Relaxed structures: Im-3m Ta(111) on P63/mmc Ru(0001)

1 cell of Ta(111) on 3 of Ru(0001), with [1-10] along [1-100]; the film is strained by +0.4% and +0.4% in the plane and −0.3% along its normal. The learned potential PET-MAD placed the film on the substrate, for up to three pairs of terminations. DFT then relaxed up to 6 Å on each side of the interface, with the rest of the substrate held and the rest of the film rigid, and the same atoms of each slab alone.

The interface (Ru18Ta13), relaxed in r2SCAN+rVV10:
31
Lattice="0 4.6751 0 -4.0487 -2.3375 0 0 0 38.4" pbc="T T F"
Ru -4.048 -0.78 7.557
Ru -2.698 1.557 7.557
Ru -1.349 3.895 7.557
Ru -2.699 -1.558 9.61
Ru -1.349 0.78 9.61
Ru 0 3.117 9.61
Ru -2.7 1.557 11.761
Ru -0.001 1.557 11.761
Ru -1.35 3.895 11.761
Ru -2.702 -1.558 13.898
Ru -1.358 0.779 13.899
Ru -0.006 3.122 13.9
Ru -1.35 -0.771 15.977
Ru -2.712 1.561 16.029
Ru 0 1.567 16.034
Ru -1.479 0.712 18.144
Ru -2.546 3.046 18.13
Ru -0.006 3.283 18.191
Ta -4.026 -0.85 19.97
Ta -2.674 1.498 20.687
Ta -1.327 3.843 21.538
Ta -4.028 -0.815 22.676
Ta -2.67 1.531 23.562
Ta -1.315 3.87 24.467
Ta -4.006 -0.779 25.421
Ta -2.655 1.558 26.374
Ta -1.304 3.895 27.331
Ta -4.001 -0.779 28.228
Ta -2.648 1.555 29.338
Ta -1.3 3.889 30.076
Ta -3.999 -0.782 30.816

The strained slab of Im-3m Ta(111) alone (Ta13), relaxed in r2SCAN+rVV10:
13
Lattice="0 4.6751 0 -4.0487 -2.3375 0 0 0 24" pbc="T T F"
Ta -0.056 1.501 6.649
Ta -2.755 1.5 7.364
Ta -1.406 3.836 8.126
Ta -0.048 1.514 9.232
Ta -2.745 1.516 10.128
Ta -1.387 3.869 11.044
Ta -0.023 1.555 11.996
Ta -2.721 1.555 12.949
Ta -1.37 -0.783 13.905
Ta -0.018 1.556 14.803
Ta -2.714 1.552 15.913
Ta -1.365 3.886 16.651
Ta -0.016 1.553 17.39
